Relaxed crystal structures

Li3Co2Ga4 (P-3m1), relaxed in r2SCAN:
{"group": "P-3m1", "cell": {"a": 4.109, "c": 7.785}, "sites": [["Li", "1a", 0, 0, 0], ["Ga", "2d", "1/3", "2/3", 0.121], ["Co", "2d", "2/3", "1/3", 0.205], ["Ga", "2c", 0, 0, 0.3192], ["Li", "2d", "1/3", "2/3", 0.4533]]}

Li3Ni2GaGe2 (R3m), relaxed in r2SCAN:
{"group": "R3m", "cell": {"a": 4.109, "c": 20.274}, "sites": [["Ge", "3a", 0, 0, 0], ["Li", "3a", 0, 0, 0.1203], ["Ga", "3a", 0, 0, 0.2448], ["Ni", "3a", 0, 0, 0.3654], ["Ge", "3a", 0, 0, 0.4913], ["Li", "3a", 0, 0, 0.6219], ["Li", "3a", 0, 0, 0.7471], ["Ni", "3a", 0, 0, 0.8752]]}

Li4Ni2GaGe2 (P3m1), relaxed in r2SCAN:
{"group": "P3m1", "cell": {"a": 4.058, "c": 7.901}, "sites": [["Ge", "1a", 0, 0, 0], ["Ni", "1b", "1/3", "2/3", 0.082], ["Li", "1c", "2/3", "1/3", 0.1979], ["Li", "1a", 0, 0, 0.3098], ["Ge", "1b", "1/3", "2/3", 0.4087], ["Ni", "1c", "2/3", "1/3", 0.5271], ["Ga", "1a", 0, 0, 0.6327], ["Li", "1b", "1/3", "2/3", 0.7559], ["Li", "1c", "2/3", "1/3", 0.8698]]}

Li4Ni2GaGe2 (P3m1), relaxed in r2SCAN:
{"group": "P3m1", "cell": {"a": 4.048, "c": 8.03}, "sites": [["Ge", "1a", 0, 0, 0], ["Ni", "1b", "1/3", "2/3", 0.0726], ["Li", "1c", "2/3", "1/3", 0.1918], ["Li", "1a", 0, 0, 0.3016], ["Ga", "1b", "1/3", "2/3", 0.3993], ["Ni", "1c", "2/3", "1/3", 0.5317], ["Ge", "1a", 0, 0, 0.6155], ["Li", "1b", "1/3", "2/3", 0.7474], ["Li", "1c", "2/3", "1/3", 0.8657]]}

Li4Ni2Ga2Ge (P3m1), relaxed in r2SCAN:
{"group": "P3m1", "cell": {"a": 4.083, "c": 7.842}, "sites": [["Ga", "1a", 0, 0, 0], ["Ni", "1b", "1/3", "2/3", 0.0994], ["Li", "1c", "2/3", "1/3", 0.2077], ["Li", "1a", 0, 0, 0.3155], ["Ge", "1b", "1/3", "2/3", 0.4176], ["Ni", "1c", "2/3", "1/3", 0.5338], ["Ga", "1a", 0, 0, 0.6405], ["Li", "1b", "1/3", "2/3", 0.7623], ["Li", "1c", "2/3", "1/3", 0.8726]]}

Li4Ni3GaGe2 (R3m), relaxed in r2SCAN:
{"group": "R3m", "cell": {"a": 4.058, "c": 25.225}, "sites": [["Ge", "3a", 0, 0, 0], ["Li", "3a", 0, 0, 0.0987], ["Ga", "3a", 0, 0, 0.2058], ["Li", "3a", 0, 0, 0.3047], ["Li", "3a", 0, 0, 0.4027], ["Ni", "3a", 0, 0, 0.5036], ["Li", "3a", 0, 0, 0.6028], ["Ni", "3a", 0, 0, 0.701], ["Ge", "3a", 0, 0, 0.7998], ["Ni", "3a", 0, 0, 0.8971]]}

Li4Ni3GaGe2 (R-3m), relaxed in r2SCAN:
{"group": "R-3m", "cell": {"a": 4.042, "c": 25.467}, "sites": [["Ga", "3a", 0, 0, 0], ["Li", "6c", 0, 0, 0.1014], ["Ge", "6c", 0, 0, 0.2069], ["Ni", "6c", 0, 0, 0.304], ["Li", "6c", 0, 0, 0.4004], ["Ni", "3b", 0, 0, 0.5]]}

Li4Ni3GaGe2 (R3m), relaxed in r2SCAN:
{"group": "R3m", "cell": {"a": 4.042, "c": 25.499}, "sites": [["Ge", "3a", 0, 0, 0], ["Li", "3a", 0, 0, 0.098], ["Ge", "3a", 0, 0, 0.2033], ["Li", "3a", 0, 0, 0.3023], ["Li", "3a", 0, 0, 0.4005], ["Ni", "3a", 0, 0, 0.5048], ["Li", "3a", 0, 0, 0.6016], ["Ni", "3a", 0, 0, 0.6987], ["Ga", "3a", 0, 0, 0.797], ["Ni", "3a", 0, 0, 0.8949]]}

Li4Ni3GaGe2 (R3m), relaxed in r2SCAN:
{"group": "R3m", "cell": {"a": 4.089, "c": 25.635}, "sites": [["Ge", "3a", 0, 0, 0], ["Ni", "3a", 0, 0, 0.0943], ["Ge", "3a", 0, 0, 0.1871], ["Li", "3a", 0, 0, 0.2945], ["Li", "3a", 0, 0, 0.3917], ["Ni", "3a", 0, 0, 0.4901], ["Li", "3a", 0, 0, 0.5892], ["Ni", "3a", 0, 0, 0.6868], ["Ga", "3a", 0, 0, 0.7806], ["Li", "3a", 0, 0, 0.8865]]}

Li4Ni3GaGe2 (R3m), relaxed in r2SCAN:
{"group": "R3m", "cell": {"a": 4.06, "c": 26.36}, "sites": [["Ge", "3a", 0, 0, 0], ["Ni", "3a", 0, 0, 0.0893], ["Ni", "3a", 0, 0, 0.1872], ["Li", "3a", 0, 0, 0.2868], ["Li", "3a", 0, 0, 0.3855], ["Li", "3a", 0, 0, 0.4853], ["Li", "3a", 0, 0, 0.5848], ["Ni", "3a", 0, 0, 0.6849], ["Ga", "3a", 0, 0, 0.7763], ["Ge", "3a", 0, 0, 0.875]]}
